Relaxed structures: GaAs0.375Sb0.625/In0.0625Al0.25Ga0.6875As0.4375Sb0.5625 on InP(001)

Each layer is strained to the substrate's lattice, and an alloy is one quasirandom cell.

Bulk In0.0625Al0.25Ga0.6875As0.4375Sb0.5625, strained in its (001) plane (4 Al, 7 As, 11 Ga, 1 In and 9 Sb atoms), relaxed in r2SCAN+rVV10:
32
Lattice="8.3226 0 0 0 8.3226 0 0 0 11.9974" pbc="T T T"
Ga 4.14 0.001 0.572
Al 4.06 4.149 0.64
Ga 0.011 0.128 0.661
Al 0.112 4.04 0.747
Sb 2.095 0.019 2.17
Sb 6.222 0.035 2.178
As 2.12 4.094 2.178
Sb 6.215 4.125 2.209
Al 2.069 6.122 3.574
Ga 2.16 2.131 3.702
Ga 6.275 6.255 3.73
Ga 6.141 2.064 3.833
As 4.102 2.014 5.194
Sb 4.12 6.322 5.186
Sb 0.041 2.096 5.278
Sb 0.065 6.223 5.281
Ga 4.051 0.11 6.744
In 4.073 4.072 6.772
Ga 0.117 0.004 6.853
Al 0.123 4.159 6.91
As 2.12 0.039 8.293
Sb 6.21 0.037 8.287
As 2.046 4.147 8.407
Sb 6.29 4.14 8.383
Ga 2.153 6.281 9.689
Ga 2.083 2.066 9.772
Ga 6.245 2.077 9.936
Ga 6.125 6.26 9.85
As 0.045 2.094 11.227
As 4.122 2.086 11.225
As 4.096 6.231 11.226
Sb 0.024 6.253 11.25

A superlattice of the two layers (7 Al, 20 As, 40 Ga, 1 In and 28 Sb atoms), relaxed in r2SCAN:
96
Lattice="8.3226 0 0 0 8.3226 0 0 0 35.9432" pbc="T T T"
Ga 4.043 0.109 0.729
Ga 0.129 0.003 0.832
Ga 4.067 4.067 0.772
Ga 0.105 4.157 0.875
Sb 6.215 0.032 2.229
As 2.121 0.029 2.279
As 2.12 4.134 2.29
Sb 6.216 4.127 2.279
Ga 2.174 6.244 3.637
Ga 2.094 2.079 3.722
Ga 6.126 6.252 3.763
Ga 6.242 2.068 3.861
As 0.029 2.076 5.163
As 4.14 2.075 5.167
Sb 0.015 6.246 5.176
As 4.125 6.245 5.163
Ga 4.145 0.002 6.543
Ga 4.148 4.157 6.538
Ga 0.01 0.116 6.642
Ga 0.008 4.045 6.635
Sb 2.111 0.038 8.168
Sb 6.208 0.035 8.173
Sb 2.111 4.121 8.167
Sb 6.209 4.125 8.173
Ga 2.079 6.244 9.665
Ga 6.246 6.242 9.714
Ga 2.188 2.077 9.788
Ga 6.126 2.079 9.826
Sb 0.025 2.076 11.278
As 4.127 2.075 11.282
Sb 0.034 6.246 11.275
Sb 4.133 6.246 11.26
Ga 4.071 4.061 12.737
Ga 4.082 0.099 12.759
Ga 0.11 4.159 12.847
Ga 0.1 0.002 12.867
As 2.126 0.028 14.267
Sb 6.217 0.028 14.308
As 2.128 4.134 14.257
Sb 6.214 4.133 14.253
Ga 2.178 6.24 15.616
Ga 2.101 2.083 15.698
Ga 6.119 6.215 15.797
Ga 6.24 2.109 15.883
As 0.054 2.121 17.154
As 4.121 2.097 17.18
Sb 0.037 6.217 17.17
As 4.098 6.213 17.184
Ga 4.141 8.322 18.511
Ga 0.015 0.122 18.559
Al 4.058 4.145 18.604
Al 0.119 4.039 18.702
Sb 2.086 0.016 20.1
Sb 6.234 0.032 20.107
As 2.12 4.094 20.139
Sb 6.22 4.122 20.161
Al 2.067 6.128 21.524
Ga 2.155 2.122 21.651
Ga 6.282 6.258 21.675
Ga 6.144 2.056 21.778
As 4.101 2.01 23.142
Sb 4.123 6.327 23.131
Sb 0.038 2.093 23.234
Sb 0.067 6.223 23.236
Ga 4.052 0.109 24.701
In 4.076 4.074 24.723
Ga 0.116 0.003 24.812
Al 0.124 4.158 24.865
Sb 6.211 0.035 26.247
As 2.118 0.038 26.252
Sb 6.294 4.14 26.345
As 2.046 4.146 26.365
Ga 2.08 2.064 27.737
Ga 2.148 6.282 27.656
Ga 6.128 6.262 27.815
Ga 6.247 2.073 27.899
As 0.043 2.084 29.205
As 4.122 2.085 29.187
As 4.096 6.235 29.188
Sb 0.022 6.262 29.228
Ga 4.141 0.003 30.539
Al 4.062 4.151 30.592
Ga 0.008 0.128 30.665
Al 0.109 4.042 30.708
As 2.123 4.098 32.123
Sb 2.116 0.023 32.164
Sb 6.198 0.037 32.179
Sb 6.211 4.127 32.164
Al 2.09 6.103 33.543
Ga 2.182 2.16 33.675
Ga 6.247 6.236 33.714
Ga 6.116 2.09 33.818
Sb 0.043 2.1 35.215
As 4.092 2.113 35.224
Sb 0.066 6.22 35.216
Sb 4.109 6.223 35.213
